Relaxed surfaces of Nb5Ge3B (P63/mcm)

Miller indices refer to the conventional cell with roughly a = 7.8 Å, c = 5.4 Å. A slab's termination, or an adsorbate's site, needn't be the most stable one. Unless it was free, the lattice is the bulk crystal's, which may come from another functional.

A (10-10) slab (4 B, 12 Ge and 20 Nb atoms), relaxed in RPBE:
36
Lattice="5.3771 0 0 0 7.8105 0 0 0 26.9675" pbc="T T F"
Ge 4.033 1.591 7.338
Ge 1.344 6.219 7.338
Nb 0 3.905 7.908
Nb 2.689 3.905 7.908
Nb 1.344 0.932 8.45
Nb 4.033 6.879 8.45
B 0 0 10.076
B 2.689 0 10.076
Nb 4.033 1.903 10.117
Ge 1.344 3.118 10.1
Ge 4.033 4.692 10.1
Nb 1.344 5.908 10.117
Nb 1.344 0.95 11.73
Nb 4.033 6.861 11.73
Nb 0 3.905 12.353
Nb 2.689 3.905 12.353
Ge 4.033 1.563 12.82
Ge 1.344 6.248 12.82
Ge 1.344 2.343 14.148
Ge 4.033 5.468 14.148
Nb 0 0 14.614
Nb 2.689 0 14.614
Nb 4.033 2.955 15.237
Nb 1.344 4.855 15.237
Ge 4.033 0.787 16.868
Nb 1.344 2.002 16.851
B 0 3.905 16.891
B 2.689 3.905 16.891
Nb 4.033 5.808 16.851
Ge 1.344 7.024 16.868
Nb 4.033 2.973 18.518
Nb 1.344 4.837 18.518
Nb 0 0 19.059
Nb 2.689 0 19.059
Ge 1.344 2.314 19.629
Ge 4.033 5.496 19.629

A (10-10) slab with H added as an adsorbate (4 B, 12 Ge, 1 H and 20 Nb atoms), relaxed in RPBE with the first 24 atoms held:
37
Lattice="5.3771 0 0 0 7.8105 0 0 0 26.9675" pbc="T T F"
Ge 4.033 1.591 6.088
Ge 1.344 6.219 6.088
Nb 0 3.905 6.658
Nb 2.689 3.905 6.658
Nb 1.344 0.932 7.2
Nb 4.033 6.879 7.2
B 0 0 8.826
B 2.689 0 8.826
Ge 1.344 3.118 8.85
Ge 4.033 4.692 8.85
Nb 4.033 1.903 8.867
Nb 1.344 5.908 8.867
Nb 1.344 0.95 10.48
Nb 4.033 6.861 10.48
Nb 0 3.905 11.103
Nb 2.689 3.905 11.103
Ge 4.033 1.563 11.57
Ge 1.344 6.248 11.57
Ge 1.344 2.343 12.898
Ge 4.033 5.468 12.898
Nb 0 0 13.364
Nb 2.689 0 13.364
Nb 4.033 2.955 13.987
Nb 1.344 4.855 13.987
Ge 4.033 0.77 15.642
Nb 1.344 2.004 15.588
B 2.698 3.903 15.637
B 5.368 3.903 15.637
Nb 4.033 5.819 15.605
Ge 1.344 7.034 15.622
Nb 1.344 4.821 17.245
Nb 4.033 2.948 17.267
Nb 0.035 7.782 17.867
Nb 2.654 7.782 17.867
Ge 1.344 2.329 18.351
Ge 4.033 5.452 18.364
H 1.344 7.163 19.152

A (10-10) slab with CH3 added as an adsorbate (4 B, 1 C, 12 Ge, 3 H and 20 Nb atoms), relaxed in RPBE with the first 24 atoms held:
40
Lattice="5.3771 0 0 0 7.8105 0 0 0 26.9675" pbc="T T F"
Ge 4.033 1.591 6.088
Ge 1.344 6.219 6.088
Nb 0 3.905 6.658
Nb 2.689 3.905 6.658
Nb 1.344 0.932 7.2
Nb 4.033 6.879 7.2
B 0 0 8.826
B 2.689 0 8.826
Ge 1.344 3.118 8.85
Ge 4.033 4.692 8.85
Nb 4.033 1.903 8.867
Nb 1.344 5.908 8.867
Nb 1.344 0.95 10.48
Nb 4.033 6.861 10.48
Nb 0 3.905 11.103
Nb 2.689 3.905 11.103
Ge 4.033 1.563 11.57
Ge 1.344 6.248 11.57
Ge 1.344 2.343 12.898
Ge 4.033 5.468 12.898
Nb 0 0 13.364
Nb 2.689 0 13.364
Nb 4.033 2.955 13.987
Nb 1.344 4.855 13.987
Nb 1.344 2.002 15.595
B 2.702 3.904 15.627
B 5.364 3.904 15.627
Nb 4.033 5.827 15.605
Ge 1.344 7.044 15.629
Ge 4.033 0.763 15.653
Nb 1.344 4.831 17.221
Nb 4.033 2.957 17.262
Nb 0.046 7.793 17.908
Nb 2.643 7.793 17.908
Ge 1.344 2.364 18.325
Ge 4.033 5.446 18.34
C 1.344 7.301 19.863
H 0.472 0.023 20.31
H 2.215 0.023 20.31
H 1.344 6.278 20.251
